Relaxed surfaces of BaNaAl3N4 (P-1)

Miller indices refer to the conventional cell with roughly a = 6.0 Å, b = 7.8 Å, c = 10.3 Å, alpha = 83.0°, beta = 76.6°, gamma = 79.4°. A slab's termination, or an adsorbate's site, needn't be the most stable one. Unless it was free, the lattice is the bulk crystal's, which may come from another functional.

A (01-1) slab (24 Al, 8 Ba, 32 N and 8 Na atoms), relaxed in r2SCAN:
72
Lattice="5.9948 0 0 2.1642 13.1172 0 0 0 27.6708" pbc="T T F"
Ba 2.365 11.448 7.996
Ba 4.218 5.323 8.167
N 1.69 5.751 8.772
N 6.28 12.784 8.836
N 7.425 9.009 9.029
Na 5.658 10.474 9.146
Al 1.32 4.035 9.235
Al 6.852 7.316 9.348
N 2.655 2.782 9.388
Al 2.818 0.837 9.5
N 1.16 0.033 9.946
N 5.645 3.817 9.945
N 5.261 6.86 10.312
Al 7.321 12.919 10.364
Al 4.054 3.009 10.647
Al 2.283 9.499 10.594
N 4.127 9.995 10.664
Na 2.753 6.004 10.88
Na 0.717 2.052 10.982
Al 3.643 11.733 11.143
N 4.167 1.203 11.324
Al 5.548 5.205 11.259
Al 4.535 8.296 11.315
N 7.787 11.301 11.264
N 2.565 8.032 11.8
N 3.872 4.354 11.979
Na 5.953 10.586 12.282
N 0.898 5.433 12.626
Al 2.861 0.916 12.723
N 4.417 12.264 12.795
Al 7.138 7.382 12.871
N 5.545 8.399 12.946
Al 2.243 4.071 12.993
N 1.603 2.285 13.058
Ba 7.907 13.025 13.605
Ba 3.136 9.85 13.679
Ba 4.041 6.433 13.992
Ba 5.265 3.259 14.066
N 3.41 0.881 14.613
N 1.633 7.885 14.724
Al 4.934 12.213 14.678
Al 6.035 8.902 14.8
Al 2.152 2.25 14.947
N 2.761 4.019 14.876
N 6.279 10.851 15.045
Na 1.224 5.697 15.388
N 3.305 11.929 15.692
N 4.612 8.251 15.871
N 0.846 1.964 16.347
N 5.385 4.983 16.407
Al 2.643 7.988 16.356
Al 7.625 11.078 16.412
Al 3.535 4.55 16.528
Na 4.296 1.114 16.688
Na 4.424 10.279 16.791
Al 0.959 0.157 17.024
N 3.051 6.289 17.007
Al 4.894 6.784 17.077
Al 5.852 3.364 17.307
N 1.916 9.423 17.358
N 3.853 3.133 17.725
N 7.527 12.467 17.725
Al 2.196 2.329 18.171
N 2.358 0.385 18.283
Al 6.32 8.967 18.323
Al 5.858 12.249 18.436
Na 1.519 5.809 18.524
N 5.747 7.274 18.641
N 0.898 3.499 18.835
N 5.488 10.532 18.899
Ba 2.96 10.96 19.504
Ba 4.813 4.835 19.675

A (01-1) slab (24 Al, 8 Ba, 32 N and 8 Na atoms), relaxed in r2SCAN:
72
Lattice="5.9948 0 0 2.1642 13.1172 0 0 0 27.3105" pbc="T T F"
Ba 5.708 1.544 7.752
Ba 3.45 7.581 7.938
N 6.315 13.046 8.636
N 1.709 5.84 8.665
Na 5.905 10.645 8.774
N 7.428 8.811 8.888
Al 1.387 4.121 9.069
N 2.612 2.753 9.196
Al 6.684 7.218 9.293
Al 2.804 0.88 9.486
N 5.698 3.735 9.736
N 1.112 0.125 9.813
Al 7.364 12.828 10.145
N 5.138 6.857 10.21
N 4.163 9.968 10.346
Al 4.033 3.051 10.423
Al 2.275 9.526 10.373
Na 2.847 5.999 10.679
Na 0.684 2.096 10.93
Al 3.642 11.705 10.877
Al 5.518 5.159 11.026
N 4.114 1.19 11.122
N 7.789 11.259 11.079
Al 4.516 8.337 11.194
N 2.579 8.069 11.633
N 3.878 4.322 11.803
Na 5.943 10.589 12.077
N 6.887 5.433 12.408
Al 2.848 0.911 12.541
N 4.406 12.242 12.578
Al 7.147 7.382 12.683
Al 2.242 4.081 12.821
N 5.556 8.429 12.778
N 1.602 2.295 12.915
Ba 7.911 13.02 13.383
Ba 3.083 9.869 13.525
Ba 4.094 6.414 13.785
Ba 5.261 3.263 13.927
N 3.411 0.871 14.395
N 1.621 7.854 14.532
Al 4.936 12.203 14.489
Al 6.025 8.901 14.627
N 2.771 4.041 14.733
Al 2.165 2.256 14.769
N 6.285 10.851 14.903
Na 1.234 5.694 15.233
N 3.299 11.961 15.507
N 4.598 8.214 15.677
Al 2.662 7.947 16.116
N 0.899 1.977 16.189
N 5.383 5.024 16.232
Al 7.654 11.125 16.284
Na 4.329 1.071 16.381
Al 3.536 4.578 16.434
Na 4.33 10.285 16.632
Al 0.98 0.116 16.887
Al 4.902 6.758 16.937
N 3.014 6.315 16.965
N 2.04 9.426 17.101
Al 5.808 3.456 17.165
N 3.901 3.041 17.497
N 7.474 12.548 17.574
Al 2.209 2.286 17.825
Al 6.488 9.066 18.017
N 2.401 0.414 18.114
Al 5.79 12.163 18.242
N 5.744 7.473 18.422
Na 1.273 5.639 18.536
N 5.469 10.443 18.645
N 0.862 3.238 18.675
Ba 3.728 8.703 19.372
Ba 5.3 1.622 19.559

A (2-11) slab (48 Al, 16 Ba, 64 N and 16 Na atoms), relaxed in r2SCAN:
144
Lattice="13.0951 0 0 -1.7051 13.5583 0 0 0 25.1437" pbc="T T F"
Na 2.015 3.691 7.684
Na 10.326 6.405 7.971
Al 9.909 10.019 8.197
Al 0.387 10.402 8.181
N 9.094 11.68 8.204
Al 1.899 0.117 8.278
N 0.066 0.3 8.304
Na 3.388 9.162 8.327
N 11.733 9.912 8.281
Al 9.672 13.424 8.25
Ba 7.22 2.608 8.432
Al 1.062 7.139 8.36
Ba 6.561 9.525 8.44
Ba 7.095 6.137 8.537
Al 10.797 3.099 8.634
N 9.439 4.301 8.599
N 1.079 12.072 8.621
N -0.671 6.715 8.667
N 4.803 7.331 8.679
N 9.092 8.457 8.681
Ba 6.12 12.935 8.679
N 10.31 1.299 8.766
N 4.676 3.936 8.822
N 1.178 8.887 8.769
N 5.204 0.629 8.884
N 1.966 5.689 8.95
N 2.297 1.743 9.041
N 12.585 3.454 8.968
N 4.388 11.138 8.99
Al 3.895 5.72 9.079
Al 3.018 12.411 9.242
Al 4.164 2.112 9.294
Al -0.987 8.405 9.335
Al 0.318 1.822 9.405
Na 11.54 11.857 9.398
Al -0.116 5.185 9.523
Al 9.142 4.557 10.425
Al 8.874 8.048 10.518
Na 8.724 11.431 10.477
Al 9.802 1.313 10.603
Al 5.329 4.126 10.643
Al 5.049 7.642 10.582
N 7.219 4.102 10.684
N 6.898 8.07 10.734
N 7.973 0.921 10.938
Al 4.528 10.826 10.869
N 4.493 5.816 10.958
Na 5.786 0.611 11.25
Ba 2.159 3.776 11.181
N 9.59 6.304 11.187
N 11.89 8.451 11.209
N 0.157 1.481 11.263
N 4.504 2.561 11.293
Ba 1.161 10.248 11.26
N 3.112 12.053 11.282
Ba 2.565 0.221 11.418
N 9.686 3.031 11.444
N -0.219 5.405 11.419
N 6.39 11.229 11.409
Na 11.897 3.327 11.475
Ba 1.943 7.086 11.482
N 4.098 9.048 11.516
N 11.461 11.704 11.567
N 8.781 13.457 11.636
Al 11.45 6.637 11.732
N 9.085 9.5 11.736
Al 7.797 2.642 11.785
Al 10.671 13.442 11.799
Na 7.075 6.088 11.931
Al 10.909 9.923 11.937
Al 7.114 9.498 11.972
Al 6.83 13.012 11.997
Al 2.898 12.281 13.147
Al 0.523 1.812 13.206
Al 4.318 2.237 13.171
Na 4.358 5.647 13.213
Al -0.943 11.851 13.345
N 2.347 2.235 13.408
Al -0.018 5.098 13.412
Al 3.636 9.093 13.358
N 0.946 11.836 13.508
N 13.067 0.031 13.577
N 7.335 2.687 13.628
N 5.043 0.505 13.735
Ba 9.49 4.649 13.661
N 11.652 6.33 13.724
Na -0.464 8.408 13.669
N 1.747 8.704 13.7
Ba 8.867 11.514 13.726
Ba 10.272 1.487 13.884
N 12.638 3.284 13.935
N 6.929 9.174 13.851
N 11.275 10.254 13.881
Na 5.647 11.124 13.894
N 6.615 13.24 13.861
N 1.843 5.431 13.956
Ba 9.274 7.959 13.963
N 6.94 5.919 14.186
N 3.459 10.813 14.205
Al 6.905 0.909 14.275
N 4.535 3.665 14.409
N 4.214 7.633 14.459
Al 6.103 7.609 14.501
Al 1.631 10.422 14.541
Al 2.558 3.687 14.626
Al 6.384 4.093 14.562
Na 2.709 0.304 14.666
Al 2.291 7.178 14.719
Al 11.548 6.55 15.621
Al 11.115 9.913 15.739
Na 11.283 13.436 15.745
Al 12.42 3.33 15.808
Al 7.269 9.622 15.849
Al 6.71 12.882 15.902
Al 7.538 6.015 16.065
N 9.136 9.991 16.103
N 7.044 0.597 16.154
N 9.466 6.046 16.194
N 11.943 8.281 16.176
N 6.757 7.798 16.322
N 6.228 11.106 16.26
N 10.254 2.848 16.375
N 1.123 10.436 16.377
N 2.341 3.278 16.462
N 6.629 4.404 16.465
N 12.104 5.02 16.477
N 1.994 7.434 16.545
Al 0.635 8.636 16.51
Ba 3.608 12.359 16.465
N 8.648 13.221 16.522
Ba 4.337 5.598 16.607
Ba 4.872 2.21 16.704
Ba 4.212 9.127 16.712
Na 8.044 2.573 16.817
Al 10.371 4.596 16.783
N 11.366 11.435 16.84
N 2.339 0.054 16.94
Al 1.524 1.716 16.947
N 12.794 1.823 16.863
Al 9.533 11.618 16.866
Al 0.055 11.87 16.893
Al 11.045 1.333 16.962
Na 1.106 5.33 17.173
Na 9.418 8.044 17.46

A (101) slab (24 Al, 8 Ba, 32 N and 8 Na atoms), relaxed in r2SCAN:
72
Lattice="7.8017 0 0 0.1686 10.6405 0 0 0 26.4237" pbc="T T F"
Na 3.459 0.313 7.749
Ba 5.305 4.745 7.957
N 6.192 2.4 8.051
N 1.888 9.2 8.335
Al 0.056 2.882 8.544
Al 0.871 10.563 8.943
N 1.352 1.627 8.958
N 0.098 4.666 8.963
Ba 7.679 7.42 9.012
Al 3.181 8.162 8.957
N 4.993 8.319 9
Al 5.311 2.237 9.643
Na 2.202 5.001 9.734
N 3.818 3.469 9.862
N 4.291 0.691 9.964
Al 5.59 9.829 10.014
Al 2.769 1.965 10.155
N 7.464 10.048 10.223
N 2.919 7.145 10.527
Al 7.314 4.6 10.746
Al 4.84 7.351 10.705
N 5.786 5.789 10.818
N 6.223 3.071 11.142
Na 7.793 1.492 11.211
Al 4.713 4.293 11.294
Ba 2.623 9.71 11.502
N 5.478 8.875 11.712
N 2.136 1.782 11.976
N 0.954 4.968 12.057
Al 1.923 6.685 12.145
Al 7.274 9.443 12.118
N 0.753 8.167 12.623
Ba 4.698 1.087 12.662
Al 2.107 3.509 12.731
Na 6.786 6.722 12.66
N 3.869 4.262 13.028
N 7.385 0.261 13.396
Al 1.346 1.014 13.693
Ba 6.556 3.436 13.762
N 2.869 6.996 13.801
Na 4.637 8.441 13.764
Al 4.149 5.72 14.306
Al 1.699 8.478 14.278
N 1.317 2.741 14.447
N 2.667 10.195 14.367
N 5.945 6.288 14.712
Ba 0.998 5.453 14.922
Al 6.541 0.229 15.13
Na 3.461 3.03 15.213
N 5.031 1.452 15.282
N 5.636 9.374 15.606
Al 6.583 7.812 15.719
Al 4.109 10.563 15.678
N 0.702 8.018 15.897
N 3.959 5.115 16.201
Al 0.684 2.558 16.269
Al 5.832 5.335 16.41
N 6.963 3.832 16.459
N 7.436 1.054 16.561
Na 1.419 10.162 16.69
Al 5.944 2.286 16.781
N 6.43 6.844 17.424
Ba 3.743 7.743 17.412
N 2.1 2.896 17.466
Al 2.75 4.6 17.481
Al 0.44 7.001 17.467
N 3.523 10.497 17.461
Al 3.397 1.64 17.88
N 1.733 5.963 18.088
N 5.062 2.123 18.373
Ba 6.118 10.418 18.467
Na 7.795 4.21 18.675

A (12-2) slab (48 Al, 16 Ba, 64 N and 16 Na atoms), relaxed in r2SCAN with the first 72 atoms held:
144
Lattice="13.0559 0 0 1.8991 13.5325 0 0 0 25.232" pbc="T T F"
Al 3.836 13.165 10.498
Na 3.511 6.56 10.593
Al 3.547 9.885 10.605
Al 12.717 10.291 10.589
Al 2.542 3.159 10.659
Al 11.223 0.209 10.755
N 1.528 9.837 10.793
N 0.052 0.191 10.949
Al 12.119 7.121 10.925
N 11.514 8.912 10.992
Ba 9.503 10.725 11.144
Ba 7.907 0.612 11.25
N 2.537 1.306 11.201
N 10.306 1.805 11.219
Na 11.686 3.642 11.242
N 7.438 12.515 11.245
N 6.03 6.234 11.315
N 13.961 6.79 11.345
N 4.347 11.497 11.289
N 12.279 12.053 11.319
Na 4.723 1.114 11.392
N 6.104 2.951 11.415
N 0.817 3.45 11.433
Ba 8.503 4.143 11.384
N 10.871 5.773 11.389
Ba 8.806 7.562 11.49
N 6.794 9.376 11.641
N 3.302 4.564 11.685
Al 6.19 11.167 11.708
N 3.724 8.451 11.84
Al 5.187 4.547 11.879
Al 0.812 1.597 11.975
Al 5.591 7.997 12.045
Al 1.705 8.403 12.028
Na 1.742 11.728 12.041
Al 1.417 5.123 12.135
Al 10.142 2.01 13.097
Na 11.716 8.937 13.191
Al 11.752 12.262 13.204
Al 7.866 12.668 13.187
Al 10.747 5.536 13.257
Al 6.372 2.586 13.353
N 9.733 12.215 13.392
N 8.256 2.569 13.547
Al 7.268 9.498 13.524
N 6.663 11.29 13.591
Ba 4.652 13.103 13.742
N 0.688 1.361 13.843
Ba 3.055 2.99 13.848
N 10.741 3.683 13.799
N 5.455 4.183 13.817
Na 6.835 6.019 13.84
N 10.653 0.343 13.887
N 5.529 0.899 13.917
N 14.235 8.612 13.913
N 9.11 9.168 13.943
Na 12.928 3.491 13.99
N 1.253 5.328 14.013
N 9.022 5.828 14.031
Ba 3.652 6.521 13.982
N 6.02 8.15 13.987
Ba 3.954 9.94 14.088
N 1.943 11.754 14.24
Al 12.495 0.013 14.307
N 11.507 6.942 14.283
N 11.929 10.828 14.439
Al 13.392 6.924 14.477
Na 8.048 0.573 14.639
Al 9.017 3.974 14.573
Al 13.796 10.375 14.643
Al 9.91 10.781 14.627
Al 9.622 7.501 14.734
Na 8.465 4.14 7.733
Al 8.456 10.861 8.109
Na 3.458 1.321 8.209
Al 4.624 7.871 8.217
Al 7.25 0.736 8.307
N 3.443 6.505 8.254
N 6.406 7.503 8.286
Al 8.221 7.636 8.288
N 6.707 11.357 8.428
Ba 14.448 11.93 8.433
Na 11.456 12.245 8.415
Al 3.976 4.743 8.49
Ba 1.299 8.342 8.526
N 9.203 9.195 8.483
Al 4.871 11.343 8.56
N 9.219 12.457 8.585
N 3.923 12.877 8.648
Ba 13.282 1.742 8.682
N 12.421 10.145 8.677
N 2.69 3.491 8.822
N 5.77 4.413 8.796
Ba 13.583 5.057 8.79
N 4.107 9.616 8.783
N 11.01 0.54 8.851
N 8.162 2.157 8.949
N 10.877 3.836 8.924
N 5.589 1.085 8.977
N 11.695 6.998 8.97
Al 11.166 8.813 9.01
N 8.601 6.084 9.172
Al 10.102 2.151 9.273
Al 10.487 5.595 9.405
Al 6.551 5.974 9.408
Al 7.393 12.811 9.393
Al 6.193 2.783 9.525
Na 6.482 9.379 9.48
Al 5.365 4.351 15.707
Al 5.007 1.159 15.824
Al 1.072 1.538 15.827
Al 6.064 7.855 15.839
Na 6.976 11.287 15.752
Al 1.457 4.982 15.959
N 2.957 1.049 16.06
Al 2.292 11.852 16.222
N 12.919 0.135 16.262
N 0.682 3.298 16.308
N 3.397 4.976 16.283
N 5.97 6.048 16.255
Ba 11.031 2.076 16.442
N 5.789 2.72 16.436
N 8.869 3.642 16.41
N 13.604 6.593 16.381
N 9.351 11.049 16.449
Ba 11.332 5.392 16.55
N 9.534 7.789 16.584
N 4.239 8.208 16.647
N 14.092 10.52 16.555
Al 7.583 2.39 16.742
Al 8.586 9.322 16.672
N 4.255 11.471 16.749
Ba 12.158 12.323 16.706
Na 2.002 8.421 16.817
Ba 12.066 8.736 16.799
N 6.751 9.309 16.804
Al 4.308 6.397 16.925
Al 5.237 13.029 16.944
N 7.051 13.163 16.946
N 8.115 0.628 16.978
Na 8.101 5.812 17.023
Al 8.833 12.795 17.015
Al 5.002 9.805 17.123
Na 3.093 2.993 17.499

A (001) slab (24 Al, 8 Ba, 32 N and 8 Na atoms), relaxed in r2SCAN:
72
Lattice="5.9948 0 0 1.4245 7.6705 0 0 0 35.0535" pbc="T T F"
Ba 6.121 0.969 7.878
N 3.243 7.076 8.027
Na 3.363 2.526 8.467
N 1.732 3.977 8.499
Al 6.053 4.518 8.793
Al 2.28 5.731 8.858
N 6.255 6.336 8.917
Al 4.559 7.058 9.302
N 5.051 3.441 9.877
N 3.28 0.862 10.5
N 3.315 5.96 10.604
Al 4.685 1.959 11.144
Ba 1.685 3.206 11.113
Na 6.658 6.803 11.122
Al 4.543 4.66 11.289
Al 1.919 0 11.553
N 0.267 1.031 11.684
N 4.085 3.205 12.448
N 5.789 5.329 12.549
N 3.535 7.501 13.421
Al 0.42 0.948 13.58
Al 5.303 3.851 13.739
Ba 2.187 5.159 13.813
Na 3.255 1.751 13.92
Al 5.163 6.541 13.852
N 0.723 2.697 14.303
N 5.09 0.015 14.677
N 4.62 5.037 15.052
N 3.4 2.306 16.148
Al 1.46 2.836 16.062
Al 4.846 1.094 16.306
Ba 3.335 7.324 16.255
Al 3.801 4.127 16.5
Na 6.177 5.822 16.529
N 1.948 4.527 16.815
N 0.43 1.703 17.175
N 5.806 7.643 17.879
N 4.289 4.819 18.239
Na 6.054 3.525 18.525
Al 2.436 5.22 18.553
Al 5.961 0.582 18.748
Ba 2.902 2.022 18.799
N 2.837 7.041 18.905
Al 4.777 6.51 18.992
N 1.617 4.31 20.002
N 5.717 1.662 20.376
N 5.513 6.649 20.751
Na 2.982 7.596 21.133
Al 1.073 2.806 21.202
Ba 4.05 4.188 21.241
Al 6.929 5.495 21.314
Al 4.392 0.728 21.474
N 2.702 1.845 21.633
N 6.443 4.017 22.505
N 2.152 6.142 22.605
N 4.545 0.646 23.37
Al 2.894 1.676 23.5
Al 1.694 4.686 23.764
Na 5.574 2.543 23.932
Ba 4.552 6.14 23.941
Al 1.551 7.387 23.909
N 2.922 3.387 24.45
N 1.532 0.814 24.553
N 1.186 5.906 25.176
Al 1.677 2.289 25.752
N 5.976 3.01 26.137
Al 3.957 3.615 26.196
Al 6.179 4.829 26.26
N 4.505 5.37 26.555
Na 2.874 6.821 26.587
N 2.994 2.271 27.026
Ba 4.686 0.707 27.176

A (01-1) slab (36 Al, 12 Ba, 48 N and 12 Na atoms), relaxed in r2SCAN with the first 48 atoms held:
108
Lattice="5.9948 0 0 2.1642 13.1172 0 0 0 33.1484" pbc="T T F"
Al 7.135 7.376 12.671
Al 2.253 4.083 12.783
N 5.558 8.43 12.767
N 1.652 2.311 12.875
Ba 3.101 9.864 13.573
Ba 7.938 13.097 13.558
Ba 4.077 6.42 13.738
Ba 5.234 3.186 13.753
N 3.362 0.855 14.436
N 1.619 7.853 14.543
Al 4.924 12.2 14.527
Al 6.038 8.907 14.639
N 2.809 4.026 14.699
Al 2.133 2.257 14.759
N 6.295 10.845 14.871
Na 1.24 5.648 15.065
N 3.322 11.93 15.573
N 4.59 8.229 15.656
N 0.693 1.91 15.977
Al 2.647 7.965 16.132
N 5.472 5.014 16.226
Al 3.625 4.526 16.325
Al 7.621 11.093 16.305
Na 4.162 1.033 16.486
Na 4.44 10.275 16.663
Al 0.981 0.215 16.844
Al 4.977 6.782 16.824
N 3.13 6.294 16.923
Al 5.955 3.342 17.016
N 1.914 9.398 17.171
N 4.012 3.079 17.492
N 7.444 12.495 17.576
Na 1.367 5.66 18.083
N 2.307 0.463 18.277
N 5.793 7.282 18.45
Al 6.469 9.051 18.39
Al 2.564 2.401 18.509
N 0.988 3.455 18.605
Al 5.842 12.225 18.621
N 5.24 10.453 18.713
Ba 4.525 4.888 19.41
Ba 3.368 8.122 19.396
Ba 5.501 1.444 19.576
Ba 2.828 11.328 19.591
N 6.95 8.997 20.274
N 3.044 2.878 20.381
Al 6.349 7.225 20.365
Al 1.467 3.931 20.477
Ba 5.773 1.467 7.752
Ba 3.447 7.625 7.933
N 1.705 5.844 8.648
N 6.336 13.045 8.67
Na 5.915 10.657 8.821
N 7.432 8.816 8.901
Al 1.391 4.121 9.054
N 2.608 2.743 9.194
Al 6.68 7.222 9.273
Al 2.815 0.872 9.497
N 5.705 3.736 9.729
N 1.126 0.116 9.826
N 5.138 6.871 10.197
Al 7.366 12.835 10.199
Al 4.036 3.055 10.399
Al 2.269 9.531 10.399
N 4.156 9.975 10.352
Na 2.849 6.025 10.643
Na 0.705 2.089 10.906
Al 3.629 11.704 10.913
Al 5.516 5.173 10.995
N 7.782 11.256 11.101
N 4.136 1.203 11.155
Al 4.52 8.353 11.191
N 2.585 8.066 11.652
N 3.868 4.352 11.756
Na 5.958 10.615 12.146
N 6.879 5.431 12.409
Al 2.851 0.888 12.554
N 4.383 12.238 12.607
N 6.383 12.187 20.542
Al 5.751 10.42 20.595
N 1.723 5.877 20.74
Na 2.644 0.693 21.003
N 4.734 6.956 21.392
N 6.017 3.242 21.496
N 0.82 0.052 22.047
Al 4.082 2.955 21.957
N 4.466 10.105 21.993
Al 3.086 6.135 22.154
Na 1.902 9.218 22.242
Al 7.138 12.721 22.235
Na 5.753 5.283 22.505
Al 0.338 1.777 22.749
Al 4.566 8.253 22.75
N 4.446 1.333 22.796
Al 3.4 11.59 22.949
N 3.464 4.437 22.952
N 7.476 11.192 23.323
N 2.897 7.572 23.419
Al 5.787 10.436 23.651
Al 1.922 4.086 23.876
N 5.994 8.565 23.955
Al 1.216 7.187 24.094
N 1.17 2.492 24.247
Na 2.687 0.65 24.328
N 0.902 5.464 24.501
N 4.43 11.38 24.479
Ba 5.155 3.683 25.216
Ba 2.829 9.841 25.397
